Relaxed structures from a DFT study of As substituting for Si at the Σ9 (221)[1-10] symmetric tilt grain boundary in fluorite CoSi2

They can include metastable forms and reference structures, such as a clean host or a free molecule. Learned potentials proposed many of the starting structures, and made any amorphous part.

A slab (AsCo84Si167), relaxed in r2SCAN with the first 42 atoms held:
252
Lattice="11.276 0 0 0 11.276 0 0 0 37.57" pbc="T T F"
Si 0.838 6.887 16.794
Si 4.597 6.887 16.794
Si 8.356 6.887 16.794
Si 2.748 1.218 16.913
Si 6.507 1.218 16.913
Si 10.266 1.218 16.913
Co 0.875 2.453 17.428
Co 4.633 2.453 17.428
Co 8.392 2.453 17.428
Si 2.754 3.601 17.701
Si 6.513 3.601 17.701
Si 10.271 3.601 17.701
Si 0.875 9.292 17.97
Si 4.634 9.292 17.97
Si 8.392 9.292 17.97
Co 2.731 10.625 18.199
Co 6.49 10.625 18.199
Co 10.249 10.625 18.199
Si 0.838 0.519 18.541
Si 4.596 0.519 18.541
Si 8.355 0.519 18.541
Si 1.045 6.157 19.025
Si 4.804 6.157 19.025
Si 8.562 6.157 19.025
Co 2.91 4.987 19.367
Co 6.669 4.987 19.367
Co 10.427 4.987 19.367
Si 1.008 3.654 19.596
Si 4.766 3.654 19.596
Si 8.525 3.654 19.596
Si 2.888 9.239 19.865
Si 6.646 9.239 19.865
Si 10.405 9.239 19.865
Co 1.008 8.091 20.138
Co 4.767 8.091 20.138
Co 8.525 8.091 20.138
Si 2.893 6.856 20.653
Si 6.652 6.856 20.653
Si 10.41 6.856 20.653
Si 1.044 1.249 20.772
Si 4.803 1.249 20.772
Si 8.562 1.249 20.772
Si 2.747 5.021 6.491
Si 6.506 5.022 6.491
Si 10.265 5.021 6.491
Co 0.867 6.325 6.803
Co 4.626 6.325 6.803
Co 8.385 6.325 6.803
Si 2.747 7.512 7.316
Si 6.506 7.512 7.316
Si 10.264 7.512 7.316
Si 0.867 1.929 7.374
Si 4.626 1.929 7.374
Si 8.384 1.929 7.374
Co 2.746 3.147 7.702
Co 6.504 3.147 7.702
Co 10.263 3.147 7.702
Si 0.867 4.423 8.098
Si 4.625 4.423 8.098
Si 8.384 4.423 8.098
Si 2.746 10.043 8.156
Si 6.505 10.043 8.156
Si 10.263 10.043 8.156
Co 0.866 11.246 8.527
Co 4.625 11.246 8.527
Co 8.383 11.246 8.527
Si 2.745 1.248 8.993
Si 6.504 1.248 8.993
Si 10.263 1.248 8.993
Si 0.868 6.906 9.007
Si 4.627 6.906 9.007
Si 8.386 6.906 9.007
Co 2.747 8.145 9.487
Co 6.506 8.145 9.487
Co 10.265 8.145 9.487
Si 2.745 3.776 9.894
Si 6.504 3.776 9.895
Si 10.263 3.776 9.895
Si 0.867 9.396 9.897
Si 4.625 9.396 9.897
Si 8.384 9.396 9.897
Co 0.865 5.029 10.329
Co 4.624 5.029 10.329
Co 8.383 5.029 10.329
Si 0.863 0.618 10.741
Si 4.622 0.618 10.741
Si 8.381 0.618 10.741
Si 2.743 6.262 10.803
Si 6.502 6.262 10.802
Si 10.261 6.262 10.802
Co 2.742 1.878 11.198
Co 6.5 1.878 11.198
Co 10.259 1.878 11.198
Si 0.861 3.135 11.652
Si 4.62 3.135 11.652
Si 8.378 3.135 11.652
Si 2.74 8.768 11.698
Si 6.499 8.768 11.697
Si 10.258 8.768 11.697
Co 0.862 10.027 12.105
Co 4.62 10.027 12.105
Co 8.379 10.027 12.105
Si 2.741 0 12.517
Si 6.499 0 12.517
Si 10.258 0 12.517
Si 0.86 5.64 12.553
Si 4.619 5.64 12.553
Si 8.377 5.64 12.553
Co 2.738 6.885 13.026
Co 6.497 6.885 13.025
Co 10.256 6.885 13.025
Si 2.738 2.518 13.41
Si 6.496 2.518 13.41
Si 10.255 2.518 13.41
Si 0.857 8.154 13.439
Si 4.616 8.154 13.439
Si 8.374 8.154 13.439
Co 0.857 3.771 13.886
Co 4.615 3.771 13.886
Co 8.374 3.771 13.886
Si 0.859 10.637 14.316
Si 4.617 10.637 14.316
Si 8.376 10.637 14.316
Si 2.734 5.016 14.366
Si 6.493 5.016 14.365
Si 10.251 5.016 14.365
Co 2.738 0.626 14.717
Co 6.496 0.626 14.717
Co 10.255 0.626 14.717
Si 0.858 1.86 15.167
Si 4.617 1.86 15.167
Si 8.375 1.86 15.167
Si 2.726 7.503 15.214
Si 6.485 7.503 15.214
Si 10.244 7.503 15.214
Co 0.852 8.762 15.686
Co 4.61 8.762 15.686
Co 8.369 8.762 15.686
Si 2.732 10.015 16.049
Si 6.491 10.015 16.049
Si 10.25 10.015 16.049
Si 0.854 4.339 16.06
Si 4.613 4.339 16.06
Si 8.372 4.34 16.06
Co 2.722 5.629 16.669
Co 6.481 5.629 16.668
Co 10.239 5.629 16.667
Co 2.921 11.267 20.892
Co 6.68 11.267 20.9
Co 10.439 11.267 20.9
Si 2.91 4.378 21.518
Si 6.67 4.379 21.518
Si 10.425 4.379 21.517
Si 1.032 9.977 21.507
Si 4.79 9.978 21.508
Si 8.549 9.978 21.507
Co 1.031 3.126 21.879
Co 4.793 3.126 21.879
Co 8.55 3.124 21.882
Si 2.918 1.865 22.346
Si 6.677 1.864 22.354
Si 10.435 1.864 22.354
Si 1.027 7.501 22.4
Si 4.786 7.501 22.4
Si 8.544 7.5 22.399
Co 2.907 6.266 22.848
Co 6.667 6.266 22.849
Co 10.424 6.266 22.849
Si 1.03 5.001 23.248
Si 4.788 5.001 23.248
Si 2.914 10.656 23.198
Si 6.673 10.655 23.203
Si 10.431 10.655 23.203
Si 8.547 5 23.251
Co 1.036 9.411 23.682
Co 4.794 9.411 23.682
Co 8.553 9.41 23.681
Si 1.038 2.517 24.126
Si 4.797 2.517 24.126
Si 8.555 2.516 24.129
Si 2.914 8.156 24.16
Si 6.673 8.157 24.159
Si 10.432 8.157 24.159
Co 2.917 1.25 24.529
Co 6.674 1.247 24.544
Co 10.436 1.247 24.544
Si 1.042 0.001 25.021
Si 4.793 0.001 25.021
Si 8.555 0.002 25.017
Si 2.917 5.643 25.05
Si 6.676 5.645 25.051
Si 10.434 5.645 25.051
Co 1.038 4.394 25.458
Co 4.799 4.394 25.457
Co 8.556 4.392 25.461
Si 2.919 3.132 25.861
Si 6.678 3.133 25.868
Si 10.436 3.133 25.868
Si 1.042 8.778 25.916
Si 4.796 8.778 25.917
Si 8.557 8.776 25.913
Co 2.92 7.521 26.373
Co 6.678 7.524 26.374
Co 10.438 7.524 26.373
Si 2.922 0.628 26.745
Si 6.675 0.623 26.768
Si 10.444 0.622 26.768
Si 1.042 6.26 26.826
Si 4.799 6.26 26.826
Si 8.559 6.26 26.824
Co 8.561 10.665 27.241
Co 1.054 10.667 27.25
Co 4.792 10.667 27.251
Si 1.046 3.759 27.663
Si 4.801 3.759 27.663
Si 8.562 3.763 27.672
Si 2.924 9.4 27.696
Si 6.679 9.417 27.679
Si 10.444 9.416 27.678
Co 2.925 2.505 28.062
Co 6.682 2.51 28.076
Co 10.444 2.51 28.076
Si 1.048 1.273 28.566
Si 4.803 1.273 28.566
Si 8.563 1.275 28.555
Si 2.924 6.899 28.582
Si 6.682 6.892 28.578
Si 10.44 6.892 28.578
Co 1.046 5.605 29.036
Co 4.8 5.604 29.037
Co 8.561 5.618 29.038
Si 2.924 4.398 29.412
Si 6.684 4.406 29.412
Si 10.44 4.406 29.411
Si 1.048 10.071 29.466
Si 4.801 10.072 29.467
Si 8.562 10.069 29.471
Co 2.924 8.783 29.903
Co 6.674 8.799 29.88
Co 10.45 8.799 29.879
Si 2.926 1.915 30.24
Si 1.036 7.558 30.177
Si 4.814 7.557 30.178
Si 8.563 7.574 30.195
Si 6.666 1.874 30.253
Si 10.461 1.873 30.253
Co 1.058 0.687 30.765
Co 4.793 0.687 30.765
Co 8.563 0.706 30.754
Si 6.696 10.693 31.065
Si 10.43 10.693 31.065
As 2.925 10.592 31.319

A slab (AsCo84Si167), relaxed in r2SCAN with the first 42 atoms held:
252
Lattice="11.276 0 0 0 11.276 0 0 0 37.57" pbc="T T F"
Si 0.838 6.887 16.794
Si 4.597 6.887 16.794
Si 8.356 6.887 16.794
Si 2.748 1.218 16.913
Si 6.507 1.218 16.913
Si 10.266 1.218 16.913
Co 0.875 2.453 17.428
Co 4.633 2.453 17.428
Co 8.392 2.453 17.428
Si 2.754 3.601 17.701
Si 6.513 3.601 17.701
Si 10.271 3.601 17.701
Si 0.875 9.292 17.97
Si 4.634 9.292 17.97
Si 8.392 9.292 17.97
Co 2.731 10.625 18.199
Co 6.49 10.625 18.199
Co 10.249 10.625 18.199
Si 0.838 0.519 18.541
Si 4.596 0.519 18.541
Si 8.355 0.519 18.541
Si 1.045 6.157 19.025
Si 4.804 6.157 19.025
Si 8.562 6.157 19.025
Co 2.91 4.987 19.367
Co 6.669 4.987 19.367
Co 10.427 4.987 19.367
Si 1.008 3.654 19.596
Si 4.766 3.654 19.596
Si 8.525 3.654 19.596
Si 2.888 9.239 19.865
Si 6.646 9.239 19.865
Si 10.405 9.239 19.865
Co 1.008 8.091 20.138
Co 4.767 8.091 20.138
Co 8.525 8.091 20.138
Si 2.893 6.856 20.653
Si 6.652 6.856 20.653
Si 10.41 6.856 20.653
Si 1.044 1.249 20.772
Si 4.803 1.249 20.772
Si 8.562 1.249 20.772
Si 2.748 5.024 6.491
Si 6.506 5.024 6.491
Si 10.265 5.024 6.491
Co 0.867 6.328 6.803
Co 4.626 6.328 6.803
Co 8.385 6.328 6.803
Si 2.747 7.515 7.316
Si 6.506 7.515 7.316
Si 10.265 7.515 7.316
Si 0.867 1.932 7.374
Si 4.626 1.932 7.374
Si 8.385 1.932 7.374
Co 2.746 3.15 7.702
Co 6.505 3.15 7.702
Co 10.263 3.15 7.702
Si 0.867 4.425 8.098
Si 4.625 4.425 8.098
Si 8.384 4.425 8.098
Si 2.746 10.045 8.156
Si 6.505 10.045 8.156
Si 10.263 10.045 8.156
Co 0.866 11.248 8.527
Co 4.625 11.248 8.527
Co 8.383 11.248 8.527
Si 2.746 1.25 8.993
Si 6.504 1.25 8.993
Si 10.263 1.25 8.993
Si 0.868 6.908 9.007
Si 4.627 6.908 9.007
Si 8.386 6.908 9.007
Co 2.748 8.147 9.487
Co 6.506 8.148 9.487
Co 10.265 8.148 9.487
Si 2.745 3.777 9.894
Si 6.504 3.777 9.894
Si 10.263 3.777 9.894
Si 0.867 9.398 9.897
Si 4.625 9.398 9.897
Si 8.384 9.398 9.897
Co 0.865 5.031 10.329
Co 4.624 5.031 10.329
Co 8.383 5.031 10.329
Si 0.864 0.62 10.741
Si 4.622 0.62 10.741
Si 8.381 0.62 10.741
Si 2.744 6.264 10.802
Si 6.502 6.264 10.802
Si 10.261 6.264 10.802
Co 2.742 1.88 11.198
Co 6.5 1.88 11.198
Co 10.259 1.88 11.198
Si 0.861 3.137 11.652
Si 4.62 3.137 11.652
Si 8.379 3.137 11.652
Si 2.74 8.77 11.697
Si 6.499 8.77 11.697
Si 10.258 8.77 11.697
Co 0.862 10.028 12.105
Co 4.62 10.028 12.105
Co 8.379 10.028 12.105
Si 2.741 0.001 12.517
Si 6.499 0.001 12.517
Si 10.258 0.001 12.517
Si 0.86 5.641 12.553
Si 4.619 5.641 12.553
Si 8.377 5.641 12.553
Co 2.738 6.886 13.025
Co 6.497 6.887 13.025
Co 10.256 6.886 13.025
Si 2.738 2.519 13.41
Si 6.497 2.519 13.41
Si 10.255 2.519 13.41
Si 0.857 8.155 13.439
Si 4.616 8.155 13.439
Si 8.374 8.155 13.439
Co 0.856 3.772 13.886
Co 4.615 3.772 13.886
Co 8.374 3.772 13.886
Si 0.859 10.637 14.316
Si 4.618 10.637 14.316
Si 8.376 10.637 14.316
Si 2.734 5.017 14.365
Si 6.493 5.017 14.365
Si 10.251 5.017 14.365
Co 2.738 0.627 14.717
Co 6.497 0.627 14.717
Co 10.255 0.627 14.717
Si 0.858 1.861 15.167
Si 4.617 1.861 15.167
Si 8.375 1.861 15.167
Si 2.727 7.503 15.214
Si 6.485 7.503 15.214
Si 10.244 7.503 15.214
Co 0.852 8.762 15.686
Co 4.61 8.763 15.686
Co 8.369 8.762 15.686
Si 2.732 10.016 16.049
Si 6.491 10.016 16.049
Si 10.25 10.016 16.049
Si 0.854 4.339 16.06
Si 4.613 4.339 16.06
Si 8.372 4.339 16.059
Co 2.722 5.629 16.666
Co 6.481 5.629 16.668
Co 10.239 5.629 16.667
Co 2.921 11.267 20.9
Co 6.68 11.267 20.896
Co 10.438 11.267 20.896
Si 2.91 4.377 21.519
Si 6.668 4.378 21.517
Si 10.428 4.378 21.517
Si 1.031 9.977 21.505
Si 4.79 9.977 21.505
Si 8.549 9.977 21.505
Co 1.033 3.125 21.88
Co 4.792 3.125 21.88
Co 8.55 3.126 21.879
Si 6.677 1.866 22.348
Si 10.435 1.866 22.349
Si 2.918 1.866 22.355
Si 1.027 7.497 22.398
Si 4.786 7.497 22.398
Si 8.544 7.498 22.399
Co 2.907 6.263 22.849
Co 6.666 6.264 22.849
Co 10.425 6.264 22.85
Si 8.547 5.001 23.248
Si 2.914 10.656 23.202
Si 6.673 10.654 23.198
Si 10.431 10.654 23.199
Si 1.03 4.997 23.256
Si 4.788 4.997 23.256
Co 1.036 9.408 23.679
Co 4.793 9.408 23.679
Co 8.553 9.408 23.679
Si 1.041 2.52 24.129
Si 4.793 2.519 24.128
Si 8.555 2.519 24.124
Si 2.914 8.155 24.152
Si 6.673 8.156 24.156
Si 10.432 8.157 24.156
Co 6.676 1.249 24.533
Co 10.434 1.249 24.533
Co 2.917 1.251 24.544
Si 1.038 0.006 25.002
Si 4.797 0.006 25.003
Si 8.555 0.004 25.007
Si 2.917 5.633 25.051
Si 6.671 5.641 25.05
Si 10.439 5.64 25.05
Co 1.045 4.388 25.47
Co 4.792 4.388 25.47
Co 8.556 4.395 25.461
Si 2.919 3.121 25.906
Si 6.676 3.135 25.855
Si 10.437 3.135 25.856
Si 1.04 8.769 25.909
Si 4.798 8.77 25.909
Si 8.557 8.778 25.912
Co 2.92 7.51 26.364
Co 6.679 7.521 26.371
Co 10.437 7.521 26.37
Si 2.922 0.628 26.771
Si 6.681 0.63 26.759
Si 10.44 0.63 26.759
Si 1.039 6.26 26.824
Si 4.802 6.26 26.824
Si 8.559 6.265 26.824
Co 1.041 10.661 27.221
Co 4.806 10.661 27.222
Co 8.561 10.671 27.233
Si 2.924 9.417 27.649
Si 1.049 3.771 27.684
Si 4.797 3.771 27.684
Si 8.562 3.785 27.676
Si 6.687 9.418 27.671
Si 10.437 9.418 27.671
Co 2.924 2.487 28.109
Co 6.691 2.522 28.054
Co 10.435 2.522 28.054
Si 1.031 1.276 28.509
Si 4.821 1.277 28.51
Si 8.564 1.282 28.543
Si 2.924 6.906 28.579
Si 6.685 6.91 28.584
Si 10.439 6.91 28.583
Co 1.042 5.632 29.04
Co 4.805 5.632 29.04
Co 8.562 5.638 29.041
Si 2.925 4.418 29.415
Si 6.685 4.405 29.415
Si 10.44 4.405 29.416
Si 1.044 10.098 29.459
Si 4.806 10.099 29.459
Si 8.563 10.091 29.468
Co 2.926 8.822 29.852
Co 6.682 8.824 29.877
Co 10.445 8.824 29.875
Si 6.71 1.935 30.248
Si 10.419 1.933 30.248
Si 1.05 7.595 30.183
Si 4.803 7.596 30.183
Si 8.564 7.595 30.196
As 2.927 2.201 30.557
Co 1.057 0.759 30.701
Co 4.795 0.76 30.702
Co 8.564 0.727 30.75
Si 2.927 10.7 31.034
Si 6.661 10.745 31.042
Si 10.468 10.746 31.041

A slab (AsCo84Si167), relaxed in r2SCAN with the first 42 atoms held:
252
Lattice="11.276 0 0 0 11.276 0 0 0 37.57" pbc="T T F"
Si 0.838 6.887 16.794
Si 4.597 6.887 16.794
Si 8.356 6.887 16.794
Si 2.748 1.218 16.913
Si 6.507 1.218 16.913
Si 10.266 1.218 16.913
Co 0.875 2.453 17.428
Co 4.633 2.453 17.428
Co 8.392 2.453 17.428
Si 2.754 3.601 17.701
Si 6.513 3.601 17.701
Si 10.271 3.601 17.701
Si 0.875 9.292 17.97
Si 4.634 9.292 17.97
Si 8.392 9.292 17.97
Co 2.731 10.625 18.199
Co 6.49 10.625 18.199
Co 10.249 10.625 18.199
Si 0.838 0.519 18.541
Si 4.596 0.519 18.541
Si 8.355 0.519 18.541
Si 1.045 6.157 19.025
Si 4.804 6.157 19.025
Si 8.562 6.157 19.025
Co 2.91 4.987 19.367
Co 6.669 4.987 19.367
Co 10.427 4.987 19.367
Si 1.008 3.654 19.596
Si 4.766 3.654 19.596
Si 8.525 3.654 19.596
Si 2.888 9.239 19.865
Si 6.646 9.239 19.865
Si 10.405 9.239 19.865
Co 1.008 8.091 20.138
Co 4.767 8.091 20.138
Co 8.525 8.091 20.138
Si 2.893 6.856 20.653
Si 6.652 6.856 20.653
Si 10.41 6.856 20.653
Si 1.044 1.249 20.772
Si 4.803 1.249 20.772
Si 8.562 1.249 20.772
Si 2.748 5.024 6.491
Si 6.506 5.024 6.491
Si 10.265 5.024 6.491
Co 0.867 6.328 6.803
Co 4.626 6.328 6.803
Co 8.385 6.328 6.803
Si 2.747 7.515 7.316
Si 6.506 7.515 7.316
Si 10.265 7.515 7.316
Si 0.867 1.932 7.374
Si 4.626 1.932 7.374
Si 8.385 1.932 7.374
Co 2.746 3.15 7.702
Co 6.505 3.15 7.702
Co 10.263 3.15 7.702
Si 0.867 4.425 8.098
Si 4.625 4.425 8.098
Si 8.384 4.425 8.098
Si 2.746 10.045 8.156
Si 6.505 10.045 8.156
Si 10.263 10.045 8.156
Co 0.866 11.248 8.527
Co 4.625 11.248 8.527
Co 8.383 11.248 8.527
Si 2.746 1.25 8.993
Si 6.504 1.25 8.993
Si 10.263 1.25 8.993
Si 0.868 6.908 9.007
Si 4.627 6.908 9.007
Si 8.386 6.908 9.007
Co 2.748 8.148 9.487
Co 6.506 8.148 9.487
Co 10.265 8.148 9.487
Si 2.745 3.777 9.894
Si 6.504 3.777 9.895
Si 10.263 3.777 9.894
Si 0.867 9.398 9.897
Si 4.625 9.398 9.897
Si 8.384 9.398 9.897
Co 0.865 5.031 10.329
Co 4.624 5.031 10.329
Co 8.383 5.031 10.329
Si 0.864 0.62 10.741
Si 4.622 0.62 10.741
Si 8.381 0.62 10.741
Si 2.743 6.264 10.802
Si 6.502 6.264 10.802
Si 10.261 6.264 10.802
Co 2.742 1.88 11.198
Co 6.5 1.88 11.198
Co 10.259 1.88 11.198
Si 0.861 3.137 11.652
Si 4.62 3.137 11.652
Si 8.379 3.137 11.652
Si 2.74 8.77 11.698
Si 6.499 8.77 11.698
Si 10.258 8.77 11.698
Co 0.862 10.028 12.105
Co 4.62 10.028 12.105
Co 8.379 10.028 12.105
Si 2.741 0.001 12.517
Si 6.499 0.001 12.517
Si 10.258 0.001 12.517
Si 0.86 5.641 12.553
Si 4.619 5.641 12.553
Si 8.377 5.641 12.553
Co 2.738 6.886 13.026
Co 6.497 6.886 13.025
Co 10.256 6.886 13.026
Si 2.738 2.519 13.41
Si 6.497 2.519 13.41
Si 10.255 2.519 13.41
Si 0.857 8.155 13.439
Si 4.616 8.155 13.439
Si 8.374 8.155 13.439
Co 0.856 3.772 13.886
Co 4.615 3.772 13.886
Co 8.374 3.772 13.886
Si 0.859 10.637 14.316
Si 4.617 10.637 14.316
Si 8.376 10.637 14.316
Si 2.734 5.017 14.365
Si 6.493 5.017 14.365
Si 10.251 5.017 14.365
Co 2.738 0.627 14.717
Co 6.497 0.627 14.717
Co 10.255 0.627 14.717
Si 0.858 1.861 15.167
Si 4.617 1.861 15.167
Si 8.375 1.861 15.167
Si 2.726 7.503 15.214
Si 6.485 7.503 15.214
Si 10.244 7.503 15.214
Co 0.851 8.763 15.686
Co 4.61 8.763 15.686
Co 8.369 8.762 15.686
Si 2.732 10.016 16.049
Si 6.491 10.016 16.049
Si 10.25 10.016 16.049
Si 0.854 4.34 16.06
Si 4.613 4.34 16.06
Si 8.372 4.34 16.06
Co 2.722 5.629 16.668
Co 6.481 5.629 16.668
Co 10.239 5.629 16.668
Co 2.921 11.266 20.901
Co 6.68 11.266 20.899
Co 10.438 11.266 20.899
Si 2.91 4.378 21.516
Si 6.668 4.378 21.518
Si 10.427 4.378 21.518
Si 1.032 9.976 21.509
Si 4.79 9.977 21.509
Si 8.549 9.976 21.509
Co 1.034 3.125 21.88
Co 4.791 3.125 21.88
Co 8.55 3.125 21.879
Si 6.677 1.864 22.35
Si 2.918 1.865 22.353
Si 10.435 1.864 22.35
Si 1.027 7.5 22.399
Si 4.786 7.5 22.398
Si 8.544 7.498 22.4
Co 2.908 6.268 22.845
Co 6.666 6.265 22.849
Co 10.425 6.265 22.849
Si 1.031 5.001 23.248
Si 4.787 5 23.248
Si 8.547 4.999 23.249
Si 2.914 10.655 23.205
Si 6.673 10.65 23.202
Si 10.431 10.651 23.202
Co 1.036 9.408 23.685
Co 4.793 9.408 23.685
Co 8.553 9.405 23.684
Si 1.038 2.516 24.127
Si 4.797 2.516 24.127
Si 8.555 2.514 24.125
Si 2.914 8.155 24.162
Si 6.672 8.154 24.163
Si 10.433 8.154 24.164
Co 6.676 1.244 24.536
Co 10.435 1.245 24.537
Co 2.917 1.251 24.543
Si 1.041 0.004 25.016
Si 4.794 0.004 25.016
Si 8.555 0 25.013
Si 2.917 5.639 25.041
Si 6.679 5.638 25.048
Si 10.432 5.639 25.048
Co 1.037 4.395 25.458
Co 4.799 4.395 25.457
Co 8.556 4.39 25.46
Si 2.919 3.138 25.869
Si 6.675 3.129 25.862
Si 10.439 3.129 25.863
Si 1.04 8.772 25.919
Si 4.797 8.772 25.918
Si 8.556 8.765 25.918
Co 2.919 7.508 26.373
Co 6.674 7.508 26.378
Co 10.441 7.508 26.378
Si 6.677 0.616 26.759
Si 10.441 0.617 26.76
Si 2.921 0.651 26.778
Si 1.042 6.248 26.839
Si 4.798 6.248 26.838
Si 8.558 6.254 26.831
Co 1.05 10.669 27.24
Co 4.794 10.668 27.239
Co 8.56 10.663 27.237
Si 1.028 3.747 27.651
Si 4.818 3.746 27.651
Si 8.561 3.755 27.667
Si 2.923 9.415 27.674
Si 6.678 9.412 27.67
Si 10.444 9.412 27.67
Co 2.924 2.544 28.075
Co 6.689 2.497 28.061
Co 10.436 2.497 28.063
Si 1.05 1.276 28.56
Si 4.799 1.276 28.559
Si 8.563 1.263 28.567
Si 2.923 6.9 28.562
Si 6.664 6.864 28.582
Si 10.456 6.864 28.583
Co 8.56 5.605 29.046
Co 1.06 5.578 29.06
Co 4.784 5.578 29.059
Si 6.697 4.38 29.41
Si 10.425 4.381 29.411
Si 1.044 10.062 29.468
Si 4.802 10.062 29.468
Si 8.561 10.064 29.471
As 2.922 4.353 29.768
Co 2.923 8.778 29.867
Co 6.685 8.781 29.859
Co 10.438 8.781 29.859
Si 6.688 1.892 30.249
Si 1.038 7.578 30.177
Si 4.81 7.577 30.177
Si 8.562 7.57 30.181
Si 2.924 1.867 30.255
Si 10.437 1.891 30.25
Co 1.042 0.683 30.757
Co 4.806 0.683 30.757
Co 8.562 0.689 30.772
Si 2.925 10.657 31.084
Si 6.684 10.659 31.073
Si 10.441 10.66 31.073
